Relaxed point defects in BN4S4F3 (P21/c)

Each is one defect in a periodic cell, named by the atoms that it adds and removes. Nearby atoms may have rearranged, and its site needn't be the most stable one. Unless it was free, the lattice is the bulk crystal's, which may come from another functional.

One interstitial F atom (B8F25N32S32, charge -1), loosely relaxed in r2SCAN+rVV10:
97
Lattice="5.9682 0 -10.589 6.8904 -10.1225 -0.0413 -6.8904 -10.1225 0.0413" pbc="T T T"
F 3.96 -11.082 -10.562
S 8.775 -6.779 -10.089
S 1.911 -6.739 -10.043
N 7.688 -15.774 -9.784
N 7.668 -5.675 -9.823
F 6.013 -18.423 -9.712
S 8.057 -10.77 -9.629
F 5.963 -8.27 -9.578
S 1.292 -10.765 -9.51
N -0.222 -10.485 -8.869
N 6.606 -10.492 -8.883
N 2.831 -7.218 -8.891
N 9.699 -7.225 -8.926
S 6.41 -5.455 -8.891
S 6.434 -15.584 -8.843
N 9.233 -10.645 -8.56
S 5.834 -1.747 -8.552
S 5.764 -11.869 -8.5
B -0.669 -9.035 -8.489
N 2.368 -10.608 -8.352
B 6.189 -9.048 -8.439
F 3.853 -4.133 -8.253
F 3.834 -14.212 -8.228
F 8.575 -13.5 -8.065
F 1.647 -13.49 -8.039
F 5.049 -19.26 -7.788
F 0.352 -8.41 -7.762
F 7.248 -8.47 -7.719
F 5.046 -9.159 -7.649
S 3.131 -16.947 -7.385
B 2.726 -14.105 -7.394
S 3.142 -6.849 -7.383
N 6.57 -5.574 -7.358
B 2.764 -4.009 -7.393
N 6.599 -15.711 -7.308
N 2.304 -15.564 -6.99
N -0.852 -12.254 -6.984
N 6.106 -12.3 -7.012
S 9.401 -10.541 -7.025
N 2.332 -5.459 -6.975
S 2.417 -10.499 -6.822
S 0.849 -15.839 -6.243
F 3.022 -13.378 -6.233
S 0.888 -5.739 -6.207
F 3.098 -3.282 -6.245
N 8.15 -10.78 -6.088
N 1.12 -10.724 -5.951
S 7.023 -11.868 -5.837
S -0.025 -11.798 -5.752
S 5.79 -8.44 -4.751
S -1.05 -8.5 -4.684
F 2.782 -16.846 -4.403
S 5.018 -14.416 -4.428
N 4.656 -9.486 -4.394
N -2.254 -9.446 -4.396
F 2.91 -6.863 -4.415
S 5.136 -4.406 -4.39
N 3.578 -14.687 -3.654
N 3.665 -4.682 -3.686
N -0.108 -7.98 -3.561
N 6.774 -7.988 -3.643
S -3.448 -9.747 -3.383
S 3.438 -9.641 -3.399
B 3.161 -16.155 -3.25
N -0.599 -14.625 -3.253
B 3.23 -6.126 -3.266
N -0.679 -4.476 -3.347
S 2.832 -3.289 -3.32
S 2.784 -13.308 -3.198
F 0.788 -10.995 -3.059
F 7.76 -11.129 -2.961
F 5.569 -11.787 -2.696
F -1.292 -11.856 -2.557
F 4.309 -6.759 -2.624
F -2.617 -6.643 -2.637
F 2.138 -5.996 -2.414
F 2.102 -16.049 -2.346
S 0.258 -18.487 -2.11
B -0.177 -11.17 -2.055
B 6.684 -11.191 -2.086
S 0.153 -8.325 -2.007
N 3.677 -9.522 -1.877
N -3.214 -9.301 -1.843
S -0.484 -4.649 -1.824
S -0.486 -14.718 -1.711
N -3.843 -13.077 -1.742
N 3.143 -12.961 -1.695
N 6.308 -9.719 -1.688
N -0.616 -9.735 -1.586
F 0.388 -11.897 -1
S 4.902 -9.402 -0.868
F 0.106 -1.787 -0.884
N -1.786 -14.577 -0.826
S -2.051 -9.369 -0.832
N -1.713 -4.434 -0.85
S -2.967 -13.547 -0.562
S 4.08 -13.459 -0.568

B in place of one N atom (B9F24N31S32, charge +2), loosely relaxed in r2SCAN+rVV10:
96
Lattice="5.9682 0 -10.589 6.8904 -10.1225 -0.0413 -6.8904 -10.1225 0.0413" pbc="T T T"
F 6.011 -8.608 -10.133
S 1.744 -6.754 -10.106
S 8.81 -6.73 -10.068
N 7.493 -15.842 -9.806
N 7.638 -5.694 -9.793
S 0.882 -10.843 -9.697
S 8.245 -10.854 -9.58
F 5.511 -18.53 -9.458
N 6.722 -10.61 -8.959
N 2.758 -7.208 -9.021
N 9.726 -7.188 -8.909
S 6.305 -15.663 -8.773
N 2.188 -10.659 -8.797
N -0.463 -10.554 -8.784
B 6.201 -9.158 -8.793
S 6.411 -5.501 -8.81
S 5.872 -11.978 -8.524
N 9.328 -10.632 -8.438
S 5.653 -1.829 -8.393
B -0.847 -9.1 -8.329
F 3.868 -14.202 -8.216
F 3.876 -4.077 -8.199
F 8.56 -13.534 -8.123
F 4.981 -9.182 -8.149
F 7.148 -8.38 -8.148
F 1.684 -13.481 -8.024
F 0.316 -8.449 -7.892
S 3.153 -6.846 -7.522
S 3.157 -16.932 -7.367
B 2.766 -14.087 -7.371
B 2.738 -4.009 -7.404
N 6.589 -15.788 -7.261
S 2.482 -10.521 -7.275
F -1.77 -9.226 -7.278
N 6.606 -5.622 -7.28
N 6.131 -12.317 -7.003
N 2.346 -5.487 -7.036
N 2.352 -15.544 -6.942
N -0.79 -12.363 -6.889
S 9.378 -10.474 -6.901
S 0.907 -15.836 -6.189
F 3.076 -13.35 -6.221
N 1.311 -10.752 -6.235
S 0.935 -5.787 -6.225
F 2.97 -3.295 -6.217
N 8.081 -10.716 -6.035
S 0.261 -11.879 -5.856
S 6.986 -11.844 -5.806
S 5.927 -8.4 -4.832
N 4.792 -9.489 -4.618
S -0.749 -8.379 -4.608
F 3.188 -17.092 -4.404
S 5.173 -14.559 -4.423
F 3.014 -6.846 -4.446
S 5.018 -4.308 -4.403
N 3.706 -14.834 -3.697
S 3.505 -9.711 -3.735
N 6.79 -7.957 -3.626
N 0.43 -7.868 -3.622
N 3.599 -4.66 -3.627
B 3.269 -16.265 -3.27
N -0.665 -14.585 -3.332
S 2.895 -13.446 -3.305
B -1.827 -8.963 -3.271
B 3.27 -6.15 -3.265
N -0.57 -4.508 -3.281
S 2.76 -3.316 -3.15
S -3.498 -9.679 -3.07
F 5.622 -11.772 -2.865
F 0.932 -11.101 -2.917
F -1.232 -11.792 -2.703
F 0.935 -0.966 -2.697
F 2.067 -16.175 -2.595
F 4.366 -6.727 -2.623
F -2.618 -6.706 -2.39
F 2.153 -6.126 -2.409
B -0.024 -11.636 -2.184
N 3.572 -9.566 -2.191
S 0.133 -18.457 -2.061
B 6.601 -11.17 -2.069
S 0.351 -8.042 -2.083
N -1.138 -8.864 -2.004
S -0.47 -14.833 -1.807
N 3.134 -13.076 -1.78
N 6.169 -9.701 -1.715
S -0.419 -4.562 -1.739
N -3.771 -13.084 -1.604
N -3.379 -9.795 -1.462
S 4.679 -9.415 -1.048
F 0.169 -11.91 -0.914
N -1.679 -14.625 -0.812
N -1.692 -4.427 -0.815
F -0.178 -1.773 -0.836
S -2.111 -9.325 -0.686
S 4.025 -13.525 -0.586
S -2.835 -13.593 -0.472

B in place of one N atom (B9F24N31S32, charge -2), loosely relaxed in r2SCAN+rVV10:
96
Lattice="5.9682 0 -10.589 6.8904 -10.1225 -0.0413 -6.8904 -10.1225 0.0413" pbc="T T T"
S 1.927 -6.704 -10.041
S 8.899 -6.718 -10.041
N 7.638 -15.819 -9.757
N 7.729 -5.686 -9.785
F 5.768 -8.347 -9.682
F 5.75 -18.474 -9.61
S 8.136 -10.666 -9.619
S 1.178 -10.74 -9.517
N 6.666 -10.459 -8.883
N 2.863 -7.19 -8.901
N 9.797 -7.17 -8.859
S 6.46 -5.446 -8.877
S 6.432 -15.57 -8.777
N -0.327 -10.497 -8.81
S 5.796 -11.851 -8.672
N 9.28 -10.56 -8.504
B 6.154 -9.023 -8.528
S 5.757 -1.77 -8.499
N 2.279 -10.55 -8.389
B -0.787 -9.055 -8.411
F 3.946 -4.077 -8.276
F 3.813 -14.198 -8.215
F 8.673 -13.433 -8.075
F 1.647 -13.45 -7.959
F 7.222 -8.333 -7.923
F 0.282 -8.386 -7.796
F 5.088 -9.173 -7.636
F -1.871 -9.186 -7.54
S 3.198 -6.805 -7.394
B 2.865 -3.952 -7.407
S 3.158 -16.905 -7.295
B 2.738 -14.075 -7.337
N 6.574 -5.53 -7.335
N 6.658 -15.602 -7.244
N 6.017 -12.36 -7.178
S 9.307 -10.53 -6.954
N 2.424 -5.387 -6.986
N 2.312 -15.527 -6.913
N -0.872 -12.309 -6.949
S 2.366 -10.409 -6.85
F 3.207 -3.228 -6.258
S 0.836 -15.783 -6.195
F 3.081 -13.343 -6.196
S 0.992 -5.577 -6.183
N 8.01 -10.86 -6.128
S 6.882 -11.956 -5.953
N 1.091 -10.715 -5.96
S -0.007 -11.838 -5.748
S 5.965 -8.547 -4.776
S -1.187 -7.941 -4.823
N 4.872 -9.67 -4.501
S 5.055 -14.633 -4.374
F 3.141 -6.97 -4.361
F 2.797 -17.035 -4.334
S 5.196 -4.432 -4.343
N 0.158 -7.523 -4.006
B -1.659 -9.347 -3.776
S -3.343 -10.045 -3.693
N 3.599 -14.872 -3.609
S 3.59 -9.883 -3.604
N 6.864 -8.084 -3.598
N 3.726 -4.74 -3.637
N -0.636 -4.677 -3.281
S 2.808 -3.399 -3.271
B 3.14 -16.31 -3.187
N -0.544 -14.589 -3.192
S 2.773 -13.492 -3.199
B 3.374 -6.199 -3.21
F 7.627 -11.261 -3.143
F 0.896 -11.462 -2.933
N -0.622 -9.62 -2.836
S 0.55 -8.46 -2.794
F 5.526 -11.972 -2.544
F -1.31 -11.895 -2.45
F -2.695 -6.831 -2.48
F 4.456 -6.757 -2.514
F 2.239 -6.147 -2.397
F 2.042 -16.171 -2.335
B -0.242 -11.033 -2.234
S 0.286 -18.612 -2.061
B 6.696 -11.328 -2.113
N -3.746 -9.95 -2.068
N 3.688 -9.712 -2.064
N 3.037 -13.154 -1.659
N -3.864 -13.125 -1.705
N 6.312 -9.853 -1.699
S -0.49 -4.805 -1.738
S -0.414 -14.616 -1.649
S 4.848 -9.539 -0.979
F 0.059 -10.928 -0.883
S -2.82 -9.514 -0.864
F 0.301 -1.871 -0.95
N -1.719 -4.523 -0.793
N -1.678 -14.422 -0.731
S 3.976 -13.656 -0.526
S -2.96 -13.505 -0.503

B in place of one N atom (B9F24N31S32, charge +1, atomic moments summing to 0.6 μB), loosely relaxed in r2SCAN+rVV10:
96
Lattice="5.9682 0 -10.589 6.8904 -10.1225 -0.0413 -6.8904 -10.1225 0.0413" pbc="T T T"
S 1.789 -6.777 -10.079
S 8.807 -6.75 -10.064
F 6.012 -8.522 -9.993
N 7.536 -15.852 -9.803
N 7.647 -5.704 -9.785
S 0.878 -10.848 -9.738
S 8.233 -10.828 -9.557
F 5.567 -18.525 -9.548
N 2.774 -7.212 -8.964
N 6.715 -10.579 -8.928
N 9.732 -7.198 -8.908
S 6.333 -15.665 -8.793
N 2.178 -10.672 -8.828
N -0.464 -10.555 -8.815
S 6.413 -5.515 -8.811
B 6.214 -9.116 -8.707
S 5.861 -11.947 -8.517
N 9.322 -10.628 -8.418
B -0.851 -9.095 -8.387
S 5.654 -1.821 -8.403
F 3.866 -14.207 -8.233
F 3.87 -4.085 -8.173
F 8.558 -13.526 -8.104
F 1.682 -13.487 -8.041
F 5.02 -9.159 -8.008
F 7.195 -8.39 -8.036
F 0.301 -8.452 -7.912
S 3.144 -6.841 -7.466
S 3.164 -16.935 -7.366
B 2.765 -14.093 -7.387
F -1.823 -9.201 -7.388
B 2.729 -4.008 -7.38
N 6.582 -15.782 -7.273
S 2.493 -10.531 -7.313
N 6.608 -5.62 -7.279
N 2.35 -15.547 -6.957
N 6.116 -12.315 -7.001
N 2.326 -5.477 -7.006
N -0.782 -12.34 -6.894
S 9.371 -10.477 -6.879
N 1.335 -10.756 -6.259
S 0.912 -15.833 -6.19
F 3.075 -13.351 -6.241
S 0.907 -5.787 -6.212
F 2.967 -3.286 -6.198
N 8.069 -10.722 -6.024
S 0.269 -11.854 -5.861
S 6.975 -11.848 -5.803
S 5.916 -8.398 -4.842
N 4.771 -9.475 -4.621
S -0.768 -8.416 -4.626
F 3.035 -6.83 -4.452
F 3.105 -17.02 -4.413
S 5.152 -14.55 -4.415
S 5.061 -4.305 -4.401
N 3.682 -14.796 -3.687
S 3.486 -9.671 -3.725
N 6.803 -7.97 -3.647
N 0.452 -7.886 -3.645
N 3.637 -4.652 -3.636
B 3.228 -16.235 -3.263
N -0.632 -14.597 -3.317
S 2.896 -13.401 -3.288
B -1.837 -9.009 -3.3
B 3.291 -6.136 -3.269
N -0.586 -4.512 -3.281
S 2.789 -3.308 -3.174
S -3.483 -9.746 -3.132
F 5.569 -11.776 -2.868
F 0.949 -11.088 -2.916
F -1.189 -11.853 -2.68
F 0.895 -1.026 -2.742
F 2.029 -16.115 -2.573
F 4.389 -6.726 -2.632
F -2.668 -6.675 -2.395
F 2.188 -6.089 -2.409
B 0.009 -11.627 -2.17
N 3.577 -9.542 -2.184
S 0.165 -18.485 -2.092
B 6.577 -11.19 -2.093
S 0.307 -8.063 -2.09
N -1.164 -8.898 -2.02
S -0.457 -14.837 -1.789
N 3.139 -13.049 -1.756
N 6.179 -9.713 -1.739
S -0.43 -4.592 -1.743
N -3.77 -13.091 -1.62
N -3.414 -9.92 -1.49
S 4.699 -9.406 -1.056
F 0.23 -11.899 -0.901
F -0.204 -1.789 -0.854
N -1.683 -14.626 -0.815
N -1.699 -4.441 -0.812
S -2.127 -9.409 -0.725
S 4.031 -13.528 -0.576
S -2.842 -13.591 -0.482

B in place of one N atom (B9F24N31S32, charge -1, atomic moments summing to 0.6 μB), loosely relaxed in r2SCAN+rVV10:
96
Lattice="5.9682 0 -10.589 6.8904 -10.1225 -0.0413 -6.8904 -10.1225 0.0413" pbc="T T T"
S 1.866 -6.768 -10.034
S 8.869 -6.757 -10.035
N 7.638 -15.813 -9.752
N 7.733 -5.683 -9.784
F 5.759 -8.328 -9.661
F 5.748 -18.454 -9.606
S 8.102 -10.681 -9.631
S 1.164 -10.717 -9.531
N 6.646 -10.451 -8.878
N 2.828 -7.216 -8.903
N 9.769 -7.193 -8.852
S 6.463 -5.457 -8.873
S 6.441 -15.58 -8.752
N -0.334 -10.485 -8.814
S 5.781 -11.843 -8.663
N 9.239 -10.58 -8.513
B 6.143 -9.012 -8.512
S 5.754 -1.759 -8.502
N 2.264 -10.545 -8.4
B -0.797 -9.045 -8.41
F 3.96 -4.058 -8.273
F 3.819 -14.199 -8.218
F 8.674 -13.442 -8.086
F 1.65 -13.455 -7.966
F 7.221 -8.337 -7.908
F 0.269 -8.381 -7.783
F 5.08 -9.162 -7.618
F -1.889 -9.182 -7.55
S 3.215 -6.807 -7.423
B 2.87 -3.947 -7.415
S 3.159 -16.911 -7.303
B 2.741 -14.074 -7.345
N 6.589 -5.554 -7.334
N 6.69 -15.636 -7.225
N 6.027 -12.363 -7.181
N -0.863 -12.289 -6.95
S 9.305 -10.526 -6.963
N 2.446 -5.395 -7.004
N 2.319 -15.532 -6.921
S 2.372 -10.398 -6.86
F 3.19 -3.23 -6.255
S 0.85 -15.803 -6.2
F 3.077 -13.346 -6.2
S 1.031 -5.623 -6.181
N 7.997 -10.846 -6.144
S 6.896 -11.969 -5.959
N 1.094 -10.698 -5.971
S -0.001 -11.821 -5.746
S 5.978 -8.536 -4.763
S -1.212 -7.932 -4.826
N 4.891 -9.669 -4.494
S 5.038 -14.614 -4.362
F 3.143 -6.968 -4.363
F 2.792 -17.033 -4.321
S 5.174 -4.408 -4.338
N 0.148 -7.525 -4.022
B -1.657 -9.359 -3.801
S -3.344 -10.047 -3.701
N 3.589 -14.87 -3.597
S 3.606 -9.874 -3.6
N 6.867 -8.074 -3.58
N 3.715 -4.74 -3.625
N -0.649 -4.643 -3.282
B 3.136 -16.314 -3.172
N -0.563 -14.579 -3.197
S 2.765 -13.492 -3.187
B 3.369 -6.207 -3.205
S 2.803 -3.401 -3.244
F 7.636 -11.259 -3.148
F 0.908 -11.482 -2.922
N -0.608 -9.633 -2.875
S 0.569 -8.475 -2.83
F 5.535 -11.967 -2.55
F -2.698 -6.829 -2.466
F 4.455 -6.758 -2.513
F -1.3 -11.9 -2.446
F 2.234 -6.156 -2.394
F 2.038 -16.17 -2.32
B -0.232 -11.033 -2.239
B 6.708 -11.329 -2.118
N -3.734 -9.933 -2.078
N 3.709 -9.699 -2.063
S 0.29 -18.605 -2.046
S -0.417 -14.633 -1.657
N -3.839 -13.123 -1.691
N 3.06 -13.139 -1.662
N 6.328 -9.854 -1.692
S -0.493 -4.779 -1.743
S 4.865 -9.535 -0.977
F 0.312 -1.881 -0.959
F 0.055 -10.911 -0.886
S -2.805 -9.506 -0.88
N -1.725 -4.529 -0.787
N -1.682 -14.458 -0.732
S 4.003 -13.621 -0.525
S -2.927 -13.492 -0.496

B in place of one S atom (B9F24N32S31, charge +1), relaxed in r2SCAN+rVV10:
96
Lattice="5.9682 0 -10.589 6.8904 -10.1225 -0.0413 -6.8904 -10.1225 0.0413" pbc="T T T"
S 8.653 -6.837 -10.116
S 2.013 -6.74 -9.982
N 7.723 -15.832 -9.763
S 7.857 -10.828 -9.775
N 7.558 -5.728 -9.832
F 5.726 -8.345 -9.624
S 1.164 -10.743 -9.523
N 9.594 -7.281 -8.97
F 5.298 -18.66 -8.864
N 6.475 -10.529 -8.911
S 6.329 -5.497 -8.868
S 6.473 -15.634 -8.81
N 9.122 -10.724 -8.819
N 2.918 -7.183 -8.805
N -0.246 -10.544 -8.639
N 2.404 -10.659 -8.538
B 6.093 -9.056 -8.485
S 5.711 -11.907 -8.395
S 5.797 -1.827 -8.369
F 3.883 -14.324 -8.231
F 3.87 -4.042 -8.184
F 1.728 -13.507 -8.095
B -0.613 -9.166 -8.134
F 8.566 -13.479 -8.017
F 7.216 -8.45 -7.906
F 0.464 -8.409 -7.821
F 5.053 -9.156 -7.561
S 3.056 -17.008 -7.438
B 2.761 -14.18 -7.421
N 6.642 -15.747 -7.275
S 9.422 -10.565 -7.309
S 3.211 -6.789 -7.3
N 6.53 -5.587 -7.338
B 2.77 -3.951 -7.334
N 2.272 -15.611 -7.028
S 2.645 -10.643 -7.008
N -0.681 -12.44 -6.88
N 6.135 -12.248 -6.906
N 2.375 -5.409 -6.912
F -1.367 -9.478 -6.699
F 3.067 -13.457 -6.256
N 8.254 -10.695 -6.253
S 0.827 -15.853 -6.248
S 0.927 -5.711 -6.166
F 3.077 -3.211 -6.181
N 1.415 -10.927 -6.055
S 0.354 -12.069 -5.791
S 7.139 -11.74 -5.839
B -1.52 -9.122 -5.256
N -2.784 -9.455 -4.826
N -0.383 -8.569 -4.703
S 5.947 -8.416 -4.677
F 2.678 -16.794 -4.407
S 5.179 -14.398 -4.421
N 4.811 -9.49 -4.422
S 5.091 -4.348 -4.367
F 2.915 -6.844 -4.349
N 3.72 -14.709 -3.699
S -3.725 -9.578 -3.638
N 3.65 -4.655 -3.621
S 3.545 -9.685 -3.502
N 6.83 -7.952 -3.49
B 3.284 -16.167 -3.317
N -0.614 -14.586 -3.263
S 2.897 -13.346 -3.273
S 0.197 -8.226 -3.331
N -0.555 -4.425 -3.299
B 3.241 -6.116 -3.198
S 2.853 -3.276 -3.154
F -1.246 -11.56 -3.007
F -2.434 -6.737 -2.947
F 0.984 -11.207 -2.671
F 5.644 -11.756 -2.64
F 4.337 -6.728 -2.577
F 0.971 -1.007 -2.581
F 2.159 -5.992 -2.336
F 2.395 -16.081 -2.245
B -0.201 -11.527 -2.198
N -3.181 -9.402 -2.178
N 3.662 -9.529 -1.968
N -0.576 -8.584 -2.016
S 0.222 -18.447 -1.937
B 6.678 -11.174 -1.898
S -0.429 -4.621 -1.766
S -0.439 -14.823 -1.735
N 3.144 -13.019 -1.735
N -3.722 -13.105 -1.587
N 6.281 -9.691 -1.533
S -1.921 -9.015 -1.31
F -0.352 -11.842 -0.925
S 4.794 -9.377 -0.86
N -1.716 -4.476 -0.855
N -1.681 -14.688 -0.769
F -0.063 -1.763 -0.656
S 4.043 -13.539 -0.582
S -2.85 -13.667 -0.433

B in place of one S atom (B9F24N32S31, charge -1), loosely relaxed in r2SCAN+rVV10:
96
Lattice="5.9682 0 -10.589 6.8904 -10.1225 -0.0413 -6.8904 -10.1225 0.0413" pbc="T T T"
S 8.822 -6.727 -10.076
S 1.942 -6.78 -10.039
N 7.704 -15.828 -9.777
N 7.702 -5.645 -9.781
F 5.926 -18.439 -9.722
S 1.165 -10.786 -9.676
S 8.045 -10.803 -9.715
F 5.96 -8.292 -9.671
N -0.265 -10.487 -8.89
N 6.623 -10.495 -8.926
N 2.882 -7.232 -8.894
N 9.75 -7.188 -8.922
S 6.454 -15.629 -8.83
S 6.441 -5.461 -8.849
N 9.245 -10.703 -8.673
N 2.37 -10.692 -8.635
S 5.784 -11.86 -8.507
B -0.661 -9.021 -8.505
B 6.228 -9.03 -8.52
S 5.805 -1.711 -8.425
F 3.836 -14.186 -8.197
F 3.882 -4.096 -8.159
F 1.646 -13.479 -7.972
F 8.577 -13.518 -8.049
F 0.434 -8.4 -7.889
F 7.312 -8.44 -7.848
F 5.114 -9.122 -7.687
F -1.755 -9.084 -7.648
S 3.168 -16.936 -7.371
S 3.191 -6.846 -7.388
N 6.617 -15.767 -7.296
B 2.735 -14.099 -7.347
N 6.592 -5.597 -7.315
B 2.754 -4.018 -7.345
S 9.458 -10.585 -7.145
S 2.589 -10.543 -7.113
N 2.327 -15.566 -6.958
N 6.111 -12.248 -7.004
N 2.346 -5.482 -6.968
N -0.78 -12.096 -6.846
S 0.879 -15.862 -6.209
F 3.042 -13.387 -6.181
N 8.218 -10.756 -6.175
S 0.91 -5.805 -6.202
F 3.025 -3.302 -6.171
N 1.365 -10.612 -6.125
S 7.069 -11.801 -5.868
S 0.147 -11.541 -5.731
S 5.741 -8.446 -4.774
N -2.519 -9.603 -4.56
N 4.574 -9.47 -4.461
F 2.827 -16.946 -4.416
S 5.056 -14.529 -4.386
B -1.334 -8.993 -4.385
F 2.91 -6.772 -4.353
S 5.153 -4.349 -4.377
N -0.284 -8.293 -4.026
N 6.727 -8.03 -3.65
N 3.606 -14.797 -3.628
N 3.701 -4.603 -3.623
S -3.658 -9.701 -3.489
S 3.344 -9.604 -3.467
N -0.566 -14.61 -3.264
N -0.649 -4.595 -3.296
B 3.165 -16.259 -3.245
S 2.801 -13.417 -3.19
B 3.254 -6.046 -3.203
S 2.868 -3.217 -3.245
F 7.702 -11.212 -2.928
F 0.982 -11.233 -2.843
F -1.238 -11.841 -2.722
F 5.493 -11.83 -2.748
F -2.66 -6.777 -2.58
F 4.33 -6.692 -2.576
S 0.284 -8.411 -2.5
F 2.063 -16.146 -2.392
F 2.173 -5.901 -2.343
S 0.193 -18.542 -2.115
B 6.59 -11.25 -2.097
B -0.175 -11.184 -2.059
N -3.277 -9.638 -1.996
N 3.603 -9.499 -1.948
N -0.541 -9.705 -1.798
S -0.489 -4.787 -1.77
S -0.427 -14.703 -1.725
N 3.129 -13.075 -1.676
N -3.736 -12.951 -1.695
N 6.232 -9.771 -1.711
S -2.004 -9.458 -1.022
S 4.814 -9.422 -0.925
F -0.043 -1.847 -0.88
N -1.695 -14.493 -0.804
F 0.041 -11.871 -0.841
N -1.731 -4.555 -0.815
S 4.062 -13.578 -0.547
S -2.815 -13.402 -0.534

B in place of one F atom (B9F23N32S32, charge +2), loosely relaxed in r2SCAN+rVV10:
96
Lattice="5.9682 0 -10.589 6.8904 -10.1225 -0.0413 -6.8904 -10.1225 0.0413" pbc="T T T"
S 8.684 -6.519 -10.244
S 1.889 -6.803 -10.088
N 7.595 -15.906 -9.871
F 6.195 -8.411 -9.807
N 7.51 -5.558 -9.797
S 8.398 -10.808 -9.622
S 0.691 -10.606 -9.438
N 9.719 -6.981 -9.198
F 4.964 -18.81 -8.887
S 6.339 -15.715 -8.925
N 6.961 -10.523 -8.897
N 2.776 -7.258 -8.897
S 6.379 -5.517 -8.693
N 9.612 -10.659 -8.61
N 2.004 -10.436 -8.565
B 6.455 -9.036 -8.583
S 6.092 -11.882 -8.461
N -0.654 -10.689 -8.445
F 4.019 -14.033 -8.219
F 8.609 -13.531 -8.191
F 1.81 -13.377 -8.074
F 3.881 -4.201 -8.15
S 5.774 -2.109 -8.115
F 7.488 -8.383 -7.917
B -1.282 -9.4 -7.833
F 5.313 -9.173 -7.813
S 3.284 -16.802 -7.671
N 6.523 -15.77 -7.39
B 2.88 -13.993 -7.415
F -0.207 -8.603 -7.362
S 3.061 -6.886 -7.38
B 2.721 -4.056 -7.409
N 6.748 -5.654 -7.197
N 2.493 -15.481 -7.07
S 9.712 -10.735 -7.055
S 2.435 -10.445 -7.08
N 6.402 -12.184 -6.952
N 2.256 -5.484 -7.001
N -0.558 -12.603 -6.631
B -2.436 -9.716 -6.466
S 0.792 -5.697 -6.261
S 1.124 -15.836 -6.201
F 3.127 -13.313 -6.212
F 2.942 -3.289 -6.243
N 8.467 -10.654 -6.101
N 1.355 -10.806 -5.975
S 7.299 -11.747 -5.777
S 0.444 -12.038 -5.589
N -2.34 -9.336 -5.087
S -1.065 -8.056 -4.914
S 5.813 -8.364 -4.832
N 4.714 -9.469 -4.559
F 3.232 -16.907 -4.489
F 2.867 -6.894 -4.489
S 4.914 -4.437 -4.472
S 5.138 -14.404 -4.381
S -3.691 -9.463 -3.94
N 6.731 -7.885 -3.677
N 3.709 -14.725 -3.602
S 3.479 -9.713 -3.602
N -0.366 -8.065 -3.586
N 3.502 -4.718 -3.645
N -0.741 -14.689 -3.438
B 3.319 -16.19 -3.262
B 3.098 -6.193 -3.294
N -0.556 -4.425 -3.299
S 2.734 -3.33 -3.174
S 2.874 -13.372 -3.132
F 5.697 -11.699 -2.871
F 7.883 -10.954 -2.91
F -1.207 -11.859 -2.781
F 0.95 -11.027 -2.774
F 2.111 -16.184 -2.588
F 4.156 -6.798 -2.609
N -3.241 -9.577 -2.513
F -2.565 -6.69 -2.458
F 1.935 -6.155 -2.522
S 0.162 -18.37 -2.123
B 6.719 -11.095 -2.133
N 3.644 -9.571 -2.07
S 0.046 -8.395 -2.118
B -0.205 -11.238 -2.045
S -0.47 -14.806 -1.917
S -0.333 -4.559 -1.774
N -0.776 -9.758 -1.677
N 6.279 -9.644 -1.711
N -3.751 -13.057 -1.65
N 3.234 -12.999 -1.635
S -2.353 -9.627 -1.235
S 4.802 -9.391 -0.995
N -1.652 -14.592 -0.888
F 0.057 -1.723 -0.938
F 0.029 -11.892 -0.845
N -1.556 -4.392 -0.787
S -2.765 -13.52 -0.544
S 4.204 -13.455 -0.513
